Relaxed crystal structures

Zr8N5 (P-4m2), relaxed in PBEsol:
{"group": "P-4m2", "cell": {"a": 4.531, "c": 9.246}, "sites": [["Zr", "2e", 0, 0, 0.2415], ["Zr", "2f", 0.5, 0.5, 0.2554], ["Zr", "2g", 0, 0.5, 0.0137], ["Zr", "2g", 0, 0.5, 0.4858], ["N", "1a", 0, 0, 0], ["N", "1b", 0.5, 0.5, 0], ["N", "1c", 0.5, 0.5, 0.5], ["N", "2g", 0, 0.5, 0.2477]]}
